Relaxed surfaces of GaP (P63mc)

Miller indices refer to the conventional cell with roughly a = 3.9 Å, c = 18.9 Å. A slab's termination, or an adsorbate's site, needn't be the most stable one. Unless it was free, the lattice is the bulk crystal's, which may come from another functional.

A (11-20) slab (36 Ga and 36 P atoms), relaxed in r2SCAN:
72
Lattice="6.6708 0 0 0 18.9168 0 0 0 23.5685" pbc="T T F"
P 3.306 2.34 6.838
P 5.444 5.579 6.763
P 0.959 8.682 6.761
P 3.365 11.799 6.838
P 1.227 15.037 6.763
P 5.712 18.141 6.761
Ga 3.728 0.164 7.433
Ga 5.303 3.363 7.367
Ga 0.805 6.469 7.397
Ga 2.942 9.622 7.433
Ga 1.368 12.821 7.367
Ga 5.866 15.928 7.397
Ga 2.272 3.082 8.826
Ga 4.454 6.266 8.811
Ga 6.67 9.41 8.805
Ga 4.399 12.541 8.826
Ga 2.217 15.724 8.811
Ga 0.001 18.868 8.805
P 0.04 2.323 8.896
P 2.24 5.451 8.91
P 4.436 8.625 8.915
P 6.631 11.782 8.896
P 4.431 14.909 8.91
P 2.235 18.083 8.915
P 3.353 2.328 10.81
Ga 5.581 3.118 10.842
P 5.552 5.481 10.785
P 1.089 8.619 10.782
P 3.317 11.786 10.81
Ga 1.089 12.577 10.842
P 1.118 14.939 10.785
P 5.582 18.078 10.782
Ga 1.114 6.255 10.853
Ga 3.318 9.409 10.867
Ga 5.557 15.713 10.853
Ga 3.352 18.868 10.867
Ga 2.246 3.118 12.727
Ga 4.449 6.255 12.716
Ga 6.654 9.409 12.702
Ga 4.425 12.577 12.727
Ga 2.221 15.713 12.716
Ga 0.017 18.868 12.702
P 0.018 2.328 12.759
P 2.217 5.481 12.784
P 4.424 8.619 12.786
P 6.653 11.786 12.759
P 4.454 14.939 12.784
P 2.247 18.078 12.786
P 3.376 2.323 14.672
Ga 5.607 3.082 14.742
P 5.575 5.451 14.659
P 1.101 8.625 14.653
P 3.295 11.782 14.672
Ga 1.064 12.541 14.742
P 1.096 14.909 14.659
P 5.57 18.083 14.653
Ga 1.118 6.266 14.757
Ga 3.334 9.41 14.763
Ga 5.553 15.724 14.757
Ga 3.336 18.868 14.763
Ga 0.393 0.164 16.135
Ga 6.278 9.622 16.135
Ga 1.968 3.363 16.201
Ga 4.14 6.469 16.172
Ga 4.703 12.821 16.201
Ga 2.53 15.928 16.172
P 6.641 2.34 16.73
P 0.029 11.799 16.73
P 2.109 5.579 16.806
P 4.294 8.682 16.807
P 4.562 15.037 16.806
P 2.376 18.141 16.807

A (10-10) slab (48 Ga and 48 P atoms), relaxed in r2SCAN:
96
Lattice="7.7028 0 0 0 18.9168 0 0 0 26.1698" pbc="T T F"
P 0.026 8.738 6.692
P 3.857 8.748 6.68
P 4.656 15.003 6.882
P 6.919 15.005 6.885
Ga 4.555 6.68 7.318
Ga 7.033 6.675 7.347
Ga 3.974 12.881 7.442
Ga 7.603 12.883 7.446
P 5.789 2.404 7.835
P 1.926 2.38 7.864
Ga 1.942 9.28 7.911
Ga 5.789 9.304 7.946
P 1.938 11.835 7.958
P 5.788 11.653 8.159
Ga 1.929 0.251 8.538
Ga 5.785 0.28 8.52
Ga 3.864 3.045 9.039
Ga 7.702 3.049 9.061
P 3.835 5.428 9.149
Ga 3.974 15.649 9.107
Ga 7.593 15.649 9.112
P 0.017 5.431 9.203
P 3.87 18.036 9.167
P 7.696 18.038 9.184
P 1.933 14.937 10.141
Ga 1.947 6.273 10.25
P 1.936 8.633 10.212
P 5.78 8.576 10.247
Ga 5.756 6.196 10.333
Ga 1.935 12.571 10.263
Ga 5.783 12.555 10.386
P 5.781 14.917 10.405
P 3.861 2.324 11.335
Ga 0.008 9.38 11.331
Ga 3.857 9.374 11.345
P 0.003 2.332 11.362
P 0.033 11.758 11.403
P 3.833 11.758 11.413
Ga 3.861 18.876 11.437
Ga 0.004 18.884 11.455
Ga 1.925 15.705 12.421
Ga 1.944 3.103 12.461
Ga 5.771 3.081 12.482
P 5.752 5.439 12.548
P 1.963 5.467 12.486
P 1.936 18.062 12.518
P 5.78 18.072 12.546
Ga 5.791 15.717 12.587
Ga 0.018 6.253 13.53
P 0.01 8.61 13.572
P 3.855 8.604 13.595
Ga 0.02 12.547 13.639
P 0.038 14.904 13.601
P 3.827 14.92 13.593
Ga 3.845 6.248 13.691
Ga 3.844 12.552 13.65
P 1.956 2.301 14.696
P 5.762 2.298 14.718
Ga 1.93 9.42 14.676
Ga 5.786 9.422 14.663
P 1.93 11.784 14.782
P 5.785 11.789 14.752
Ga 1.949 18.832 14.768
Ga 5.768 18.837 14.789
P 0.013 5.451 15.713
Ga 0.012 3.084 15.751
Ga 3.855 3.125 15.831
Ga 0.022 15.691 15.83
Ga 3.83 15.69 15.814
P 0.012 18.038 15.845
P 3.853 18.092 15.93
P 3.854 5.486 15.971
P 1.919 8.577 16.947
P 5.797 8.578 16.934
P 5.796 14.887 16.912
Ga 1.816 6.19 17.012
Ga 5.902 6.189 17
P 1.906 14.884 16.967
Ga 1.939 12.503 17.078
Ga 5.775 12.507 17.054
Ga 0.004 9.741 17.592
Ga 3.86 9.705 17.581
P 0.011 2.123 17.961
P 3.86 2.441 18.147
Ga 0.017 18.617 18.138
Ga 3.861 18.903 18.241
P 3.864 11.832 18.266
P 7.702 11.867 18.267
Ga 1.78 3.412 18.667
Ga 5.94 3.412 18.661
Ga 2.638 16.147 18.785
Ga 5.096 16.143 18.755
P 1.135 5.541 19.235
P 6.578 5.543 19.227
P 1.919 18.205 19.426
P 5.811 18.196 19.412

A (21-30) slab (54 Ga and 54 P atoms), relaxed in r2SCAN:
108
Lattice="10.1898 0 0 0 18.9168 0 0 0 25.2859" pbc="T T F"
P 10.155 2.367 6.845
P 2.102 5.579 7.139
P 2.389 18.172 7.222
Ga 0.339 0.243 7.507
P 4.252 8.663 7.581
P 4.539 15.028 7.633
Ga 1.833 3.395 7.724
Ga 2.464 15.981 7.856
P 6.504 2.414 8.04
P 6.6 11.763 8.115
Ga 3.963 6.439 8.157
Ga 4.563 12.812 8.262
P 8.65 5.551 8.388
Ga 8.69 3.224 8.542
Ga 6.067 9.563 8.631
P 8.744 18.109 8.631
Ga 6.678 0.295 8.703
P 0.622 8.707 8.798
Ga 0.61 6.345 8.89
P 0.737 14.93 9.041
Ga 8.834 15.887 9.14
Ga 2.797 9.269 9.369
Ga 2.933 18.905 9.425
P 2.937 2.345 9.499
P 2.919 11.708 9.483
Ga 0.854 12.671 9.528
Ga 5.151 3.106 9.827
Ga 5.093 15.728 9.841
P 5.118 5.461 9.928
P 5.094 18.085 9.956
Ga 7.356 6.217 10.178
P 7.295 8.59 10.348
Ga 7.239 12.495 10.253
P 7.232 14.877 10.396
Ga 9.545 9.324 10.621
P 9.46 2.355 10.693
P 9.409 11.724 10.791
Ga 9.486 0.003 10.851
P 1.437 5.497 11.062
P 1.488 18.087 11.145
Ga 1.446 3.143 11.177
Ga 1.48 15.739 11.282
P 3.627 8.611 11.534
Ga 3.61 6.246 11.587
Ga 3.648 12.558 11.638
P 3.669 14.927 11.573
P 5.831 2.325 11.992
Ga 5.808 9.384 12.013
P 5.833 11.769 12.018
Ga 5.823 18.869 12.093
Ga 8.024 3.113 12.381
P 8.008 5.471 12.381
Ga 7.993 15.709 12.533
P 8.013 18.068 12.473
Ga 0.013 6.251 12.753
P 10.184 8.61 12.813
Ga 10.172 12.571 12.905
P 10.188 14.93 12.905
Ga 2.183 9.41 13.193
P 2.173 2.311 13.268
P 2.175 11.783 13.294
Ga 2.199 18.842 13.273
Ga 4.359 3.099 13.648
P 4.337 5.469 13.713
Ga 4.396 15.704 13.699
P 4.379 18.069 13.752
Ga 6.527 6.28 14.004
P 6.518 8.629 14.141
Ga 6.56 12.602 14.109
P 6.569 14.956 14.224
Ga 8.711 9.461 14.434
P 8.787 2.266 14.495
P 8.736 11.813 14.593
Ga 8.651 18.782 14.665
P 0.774 5.419 14.89
P 0.711 18.049 14.938
Ga 0.767 3.037 15.033
Ga 0.651 15.675 15.108
P 2.912 8.627 15.33
Ga 2.914 6.269 15.445
P 2.888 14.919 15.358
Ga 2.855 12.565 15.459
P 5.087 2.25 15.803
Ga 7.152 3.213 15.758
P 5.07 11.804 15.787
Ga 5.074 9.446 15.861
Ga 5.21 18.727 15.917
Ga 9.363 6.429 16.146
P 7.269 5.471 16.244
Ga 7.397 15.803 16.396
P 7.384 18.165 16.488
Ga 1.328 9.753 16.583
Ga 1.94 0.105 16.655
P 9.452 8.651 16.655
Ga 9.506 12.682 16.744
P 9.546 15.01 16.898
Ga 3.444 3.353 17.024
Ga 4.043 15.898 17.129
P 1.406 2.305 17.171
P 1.502 11.872 17.246
Ga 5.542 6.523 17.43
Ga 6.174 12.853 17.562
P 3.467 5.57 17.653
P 3.754 18.121 17.704
Ga 7.668 9.702 17.779
P 5.618 8.713 18.064
P 5.904 15.038 18.147
P 8.041 11.825 18.441

A (11-21) slab (36 Ga and 36 P atoms), relaxed in r2SCAN with the first 26 atoms held:
72
Lattice="6.6708 0 0 3.3354 19.0145 0 0 0 25.355" pbc="T T F"
P 4.447 14.511 10.722
Ga 8.894 15.294 10.802
P 8.894 17.64 11.04
Ga 6.671 18.429 11.121
P 3.335 1.775 11.361
Ga 5.559 2.56 11.441
P 5.559 4.906 11.68
Ga 1.112 5.689 11.759
P 7.783 8.036 11.998
Ga 3.335 8.825 12.079
P 3.335 11.184 12.319
Ga 7.783 11.97 12.399
P 7.783 14.316 12.638
Ga 5.559 15.099 12.717
P 5.559 17.445 12.956
Ga 3.335 18.234 13.037
P 6.671 1.58 13.277
Ga 2.224 2.365 13.357
P 2.224 4.711 13.596
Ga 4.447 5.494 13.675
P 4.447 7.841 13.914
Ga 6.671 8.63 13.994
P 6.671 10.989 14.235
Ga 4.447 11.775 14.315
P 4.447 14.121 14.553
Ga 8.894 14.904 14.633
P 9.138 18.066 7.045
P 3.337 2.152 7.402
P 5.451 5.424 7.659
Ga 2.947 15.863 7.695
Ga 7.13 18.937 7.755
Ga 5.315 3.156 8.018
P 7.646 8.514 7.98
P 3.421 11.589 8.33
Ga 7.491 6.24 8.363
Ga 2.978 9.357 8.712
P 7.715 14.742 8.678
Ga 5.332 15.518 8.774
Ga 8.07 12.461 8.93
P 5.584 17.845 9.12
Ga 3.352 18.663 9.159
P 6.718 1.988 9.447
Ga 2.288 2.721 9.452
P 2.256 5.075 9.757
Ga 4.477 5.88 9.786
P 4.467 8.225 10.083
Ga 6.702 9.018 10.105
P 6.635 11.382 10.387
Ga 4.389 12.159 10.429
P 8.883 17.257 14.889
Ga 6.617 17.969 15.037
P 3.35 1.347 15.194
Ga 5.573 2.133 15.321
P 5.571 4.494 15.502
Ga 1.113 5.306 15.658
P 7.741 7.666 15.866
Ga 3.326 8.382 15.961
P 3.216 10.715 16.05
Ga 7.739 11.659 16.256
Ga 3.686 18.149 16.482
P 8.169 13.935 16.697
Ga 4.966 14.968 16.671
Ga 1.96 2.277 16.809
P 5.667 17.132 17.049
Ga 4.151 5.372 17.113
P 6.607 1.249 17.241
Ga 6.205 8.63 17.385
P 2.112 4.419 17.627
Ga 4.484 11.81 17.624
P 4.274 7.514 17.951
P 3.354 13.86 18.039
P 6.533 10.802 18.117
